Relaxed structures: Ccce AuSn4(001) on P42/mnm CoGa3(100)

2 cells of AuSn4(001) on 2 of CoGa3(100), with [100] along [001]; the film is strained by +4.4% and −2.7% in the plane and −0.4% along its normal. The learned potential PET-MAD placed the film on the substrate, for up to three pairs of terminations. DFT then relaxed up to 6 Å on each side of the interface, with the rest of the substrate held and the rest of the film rigid, and the same atoms of each slab alone.

The interface (8 Au, 16 Co, 48 Ga and 32 Sn atoms), relaxed in r2SCAN+rVV10:
104
Lattice="0 6.3547 0 -12.3217 0 0 0 0 38.4" pbc="T T F"
Ga -9.102 0.008 6.776
Ga -2.941 0.008 6.776
Ga -11.349 1.493 7.693
Ga -5.188 1.493 7.693
Ga -11.355 4.848 7.691
Ga -5.194 4.848 7.691
Co -7.016 6.353 7.822
Co -0.855 6.353 7.822
Ga -8.345 1.74 8.679
Ga -2.184 1.74 8.679
Ga -8.348 4.611 8.673
Ga -2.187 4.611 8.673
Co -10.242 3.175 8.953
Co -4.081 3.175 8.953
Ga -6.205 3.18 9.832
Ga -0.045 3.18 9.832
Ga -6.222 6.354 9.909
Ga -0.061 6.354 9.909
Ga -10.176 1.627 10.779
Ga -4.015 1.627 10.779
Co -8.302 3.177 10.8
Co -2.141 3.177 10.8
Ga -10.171 4.729 10.775
Ga -4.01 4.729 10.775
Co -11.363 0 11.997
Co -5.202 0 11.997
Ga -7.122 1.537 11.989
Ga -0.961 1.537 11.989
Ga -7.123 4.819 11.986
Ga -0.963 4.819 11.986
Ga -9.241 0 12.925
Ga -3.08 0 12.925
Ga -9.241 3.177 12.925
Ga -3.08 3.177 12.925
Ga -11.354 4.786 13.823
Ga -5.236 4.752 13.849
Co -0.949 0.005 13.891
Ga -11.357 1.526 13.888
Ga -5.242 1.601 13.854
Co -7.12 6.349 13.886
Ga -8.294 1.633 15.092
Ga -2.124 1.656 15.064
Co -10.154 3.171 15.067
Co -4.018 3.18 15.108
Ga -8.289 4.712 15.113
Ga -2.151 4.723 15.052
Ga -12.31 3.238 15.861
Ga -6.034 6.331 15.913
Ga -12.209 6.264 15.965
Ga -6.098 3.168 16.162
Co -2.054 3.214 16.949
Co -8.286 3.142 16.972
Ga -3.89 1.604 17.092
Ga -10.205 4.647 17.09
Ga -3.873 4.781 17.116
Ga -10.188 1.676 17.151
Ga -0.719 1.621 17.894
Co -5.326 0.019 18.037
Ga -7.271 4.997 18.087
Ga -7.306 1.341 18.191
Co -11.491 6.322 18.158
Ga -0.9 4.768 18.261
Ga -8.892 3.23 19.282
Ga -2.502 2.847 19.366
Sn -9.536 6.044 19.776
Sn -5.046 1.773 19.885
Sn -4.97 4.713 19.909
Sn -0.471 0.424 20.359
Au -2.336 4.806 21.026
Au -8.002 1.62 21.108
Sn -0.495 2.947 22.029
Sn -9.771 3.778 21.968
Sn -3.624 0.58 22.248
Sn -6.501 5.898 22.237
Sn -9.707 0.612 23.192
Sn -6.498 2.776 23.211
Sn -3.645 3.716 23.282
Sn -0.162 5.956 23.278
Au -1.852 1.675 24.241
Au -8.125 4.849 24.3
Sn -6.397 0.579 25.371
Sn -9.678 2.728 25.377
Sn -0.236 3.756 25.371
Sn -3.517 5.905 25.377
Sn -0.237 0.579 26.436
Sn -3.52 2.728 26.436
Sn -6.398 3.757 26.436
Sn -9.681 5.905 26.436
Au -8.041 1.654 27.512
Au -1.88 4.832 27.512
Sn -3.56 0.484 28.549
Sn -0.208 2.823 28.538
Sn -9.721 3.661 28.549
Sn -6.369 6.001 28.538
Sn -9.704 0.61 29.767
Sn -6.388 2.697 29.766
Sn -3.543 3.787 29.767
Sn -0.227 5.874 29.766
Au -1.881 1.655 30.462
Au -8.042 4.833 30.462
Sn -6.481 0.389 31.641
Sn -0.32 3.567 31.641
Sn -9.576 2.906 31.656
Sn -3.415 6.084 31.656

The strained slab of Ccce AuSn4(001) alone (8 Au and 32 Sn atoms), relaxed in r2SCAN+rVV10:
40
Lattice="0 6.3547 0 -12.3217 0 0 0 0 25.6" pbc="T T F"
Sn -0.739 0.582 6.992
Sn -3.103 2.754 6.987
Sn -6.191 3.33 7.186
Sn -9.974 6.354 7.182
Au -8.087 1.667 8.208
Au -1.928 4.847 8.278
Sn -9.649 3.888 8.836
Sn -6.525 5.801 8.835
Sn -3.645 0.608 9.07
Sn -0.21 2.735 9.072
Sn -3.607 3.636 10.128
Sn -0.25 6.058 10.129
Sn -9.748 0.565 10.228
Sn -6.431 2.772 10.229
Au -8.089 4.845 11.182
Au -1.93 1.668 11.298
Sn -6.447 0.592 12.295
Sn -9.729 2.741 12.301
Sn -0.286 3.769 12.295
Sn -3.568 5.919 12.301
Sn -0.287 0.593 13.36
Sn -3.57 2.741 13.36
Sn -6.448 3.77 13.36
Sn -9.731 5.919 13.36
Au -8.091 1.668 14.436
Au -1.931 4.845 14.436
Sn -3.611 0.497 15.473
Sn -0.259 2.836 15.462
Sn -9.771 3.674 15.473
Sn -6.42 6.014 15.462
Sn -9.755 0.623 16.691
Sn -6.439 2.71 16.69
Sn -3.594 3.8 16.691
Sn -0.278 5.888 16.69
Au -1.932 1.669 17.386
Au -8.093 4.846 17.386
Sn -6.531 0.402 18.565
Sn -9.627 2.92 18.58
Sn -0.37 3.58 18.565
Sn -3.466 6.097 18.58

The interface (8 Au, 16 Co, 48 Ga and 32 Sn atoms), relaxed in r2SCAN+rVV10:
104
Lattice="0 6.3547 0 -12.3217 0 0 0 0 38.4" pbc="T T F"
Ga -11.393 1.575 7.002
Ga -5.232 1.575 7.002
Ga -11.393 4.783 7.001
Ga -5.233 4.783 7.001
Co -6.897 0.004 7.102
Co -0.736 0.004 7.102
Ga -8.426 1.667 7.755
Ga -2.265 1.667 7.755
Ga -8.427 4.695 7.756
Ga -2.267 4.695 7.756
Co -10.228 3.179 8.212
Co -4.067 3.179 8.212
Ga -6.244 3.181 9.101
Ga -0.083 3.181 9.101
Ga -6.24 0 9.191
Ga -0.079 0 9.191
Ga -10.141 1.614 10.033
Ga -3.98 1.614 10.033
Ga -10.136 4.742 10.032
Ga -3.975 4.742 10.032
Co -8.314 3.176 10.083
Co -2.153 3.176 10.083
Co -11.356 0 11.26
Co -5.195 0 11.26
Ga -7.124 1.536 11.254
Ga -0.964 1.536 11.254
Ga -7.125 4.819 11.251
Ga -0.964 4.819 11.251
Ga -9.241 0 12.196
Ga -3.08 0 12.196
Ga -9.241 3.177 12.196
Ga -3.08 3.177 12.196
Ga -5.232 1.574 13.12
Ga -5.229 4.78 13.114
Ga -11.349 1.511 13.15
Ga -11.364 4.834 13.164
Co -7.114 6.354 13.172
Co -0.948 6.351 13.17
Ga -8.3 1.63 14.349
Ga -2.151 1.634 14.322
Co -10.171 3.17 14.332
Co -4.024 3.186 14.35
Ga -2.098 4.666 14.304
Ga -8.248 4.697 14.374
Ga -0.007 3.122 15.159
Ga -6.042 6.326 15.241
Ga -0.023 0.082 15.332
Ga -6.116 3.157 15.341
Co -8.244 3.151 16.2
Co -2.103 3.151 16.203
Ga -10.222 4.687 16.241
Ga -3.926 1.59 16.286
Ga -3.932 4.708 16.309
Ga -10.172 1.733 16.448
Ga -1.057 4.888 17.292
Co -5.189 0.003 17.373
Ga -7.207 1.335 17.351
Ga -6.963 4.86 17.547
Co -11.466 6.323 17.461
Ga -0.379 2.043 17.598
Ga -9.208 6.261 18.301
Ga -2.755 2.632 18.46
Ga -8.883 3.526 18.473
Ga -3.703 5.331 18.936
Sn -11.424 4.018 19.239
Sn -1.087 0.182 19.515
Sn -5.376 1.253 19.632
Sn -8.259 1.748 20.327
Au -10.589 0.054 20.49
Au -3.786 3.38 20.646
Sn -8.318 4.859 21.716
Sn -5.203 5.543 21.788
Sn -11.378 2.384 21.893
Sn -2.01 1.626 21.986
Sn -1.989 4.635 22.817
Sn -5.138 2.516 22.992
Sn -11.513 5.592 22.988
Sn -7.871 1.585 23.149
Au -3.594 0.322 23.974
Au -9.727 3.575 23.954
Sn -11.344 1.438 25.097
Sn -1.902 2.466 25.092
Sn -5.184 4.615 25.097
Sn -8.063 5.643 25.092
Sn -5.186 1.438 26.157
Sn -8.064 2.466 26.156
Sn -11.347 4.615 26.157
Sn -1.903 5.644 26.156
Au -9.707 0.364 27.232
Au -3.547 3.542 27.232
Sn -1.875 1.533 28.259
Sn -11.387 2.371 28.27
Sn -8.036 4.71 28.259
Sn -5.226 5.548 28.27
Sn -8.055 1.407 29.487
Sn -5.21 2.497 29.487
Sn -1.894 4.584 29.487
Sn -11.371 5.674 29.487
Au -3.548 0.365 30.182
Au -9.709 3.543 30.182
Sn -11.243 1.616 31.376
Sn -1.986 2.276 31.362
Sn -5.082 4.793 31.376
Sn -8.147 5.454 31.362

The interface (8 Au, 16 Co, 48 Ga and 32 Sn atoms), relaxed in r2SCAN+rVV10:
104
Lattice="0 6.3547 0 -12.3217 0 0 0 0 38.4" pbc="T T F"
Ga -9.293 3.172 6.796
Ga -3.133 3.172 6.796
Ga -9.064 0.029 6.973
Ga -2.903 0.029 6.973
Ga -11.394 1.476 7.949
Ga -5.233 1.476 7.949
Ga -11.403 4.862 7.942
Ga -5.242 4.862 7.942
Co -7.04 6.353 8.131
Co -0.879 6.353 8.131
Ga -8.319 1.695 9.077
Ga -2.158 1.695 9.077
Ga -8.323 4.654 9.061
Ga -2.162 4.654 9.061
Co -10.232 3.175 9.211
Co -4.072 3.175 9.211
Ga -6.194 3.181 10.121
Ga -0.033 3.181 10.121
Ga -6.186 6.352 10.197
Ga -0.025 6.352 10.197
Ga -10.191 1.645 11.073
Ga -4.03 1.645 11.073
Co -8.301 3.177 11.105
Co -2.14 3.177 11.105
Ga -10.186 4.711 11.069
Ga -4.025 4.711 11.069
Co -11.366 0 12.278
Co -5.205 0 12.278
Ga -7.094 1.55 12.3
Ga -0.933 1.55 12.3
Ga -7.094 4.804 12.3
Ga -0.933 4.804 12.3
Ga -9.241 0 13.234
Ga -3.08 0 13.234
Ga -9.241 3.177 13.234
Ga -3.08 3.177 13.234
Ga -11.368 4.739 14.148
Ga -5.192 1.528 14.171
Ga -11.374 1.559 14.18
Ga -5.182 4.813 14.183
Co -7.105 6.337 14.203
Co -0.945 6.335 14.201
Ga -8.298 1.616 15.375
Ga -2.079 1.656 15.364
Co -10.153 3.144 15.419
Co -3.99 3.16 15.37
Ga -8.264 4.694 15.406
Ga -2.131 4.698 15.383
Ga -6.137 3.129 16.213
Ga -12.161 6.295 16.239
Ga -6.043 6.309 16.301
Ga -12.224 3.193 16.434
Co -2.083 3.159 17.215
Co -8.201 3.129 17.275
Ga -3.994 1.72 17.372
Ga -10.023 4.767 17.372
Ga -10.057 1.583 17.509
Ga -3.932 4.618 17.559
Ga -7.356 1.204 18.32
Ga -1.02 1.375 18.317
Co -5.252 0.052 18.443
Ga -1.147 4.91 18.43
Co -11.486 6.29 18.395
Ga -6.435 4.358 18.557
Sn -3.086 0.189 19.813
Sn -8.739 3.629 19.767
Sn -5.379 2.06 20.225
Au -1.368 2.933 20.334
Sn -11.393 4.641 20.326
Sn -11.188 1.438 20.428
Au -7.18 6.064 20.484
Sn -8.544 1.729 21.98
Sn -5.22 4.631 21.992
Sn -2.177 4.946 22.169
Sn -1.844 1.866 22.883
Sn -8.146 5.15 23.026
Sn -4.711 1.142 23.055
Sn -10.892 4.259 23.151
Au -6.433 3.076 24.097
Au -0.23 6.291 24.112
Sn -7.994 0.943 25.149
Sn -10.873 1.971 25.144
Sn -1.833 4.121 25.149
Sn -4.713 5.148 25.144
Sn -1.836 0.943 26.209
Sn -4.714 1.972 26.208
Sn -7.997 4.121 26.209
Sn -10.875 5.149 26.208
Au -0.196 3.047 27.284
Au -6.357 6.224 27.284
Sn -10.846 1.038 28.311
Sn -8.037 1.876 28.322
Sn -4.685 4.216 28.311
Sn -1.876 5.053 28.322
Sn -4.704 0.912 29.539
Sn -1.859 2.002 29.539
Sn -10.865 4.09 29.539
Sn -8.02 5.18 29.539
Au -6.358 3.048 30.234
Au -0.198 6.225 30.234
Sn -7.892 1.121 31.428
Sn -10.957 1.782 31.414
Sn -1.731 4.299 31.428
Sn -4.797 4.959 31.414
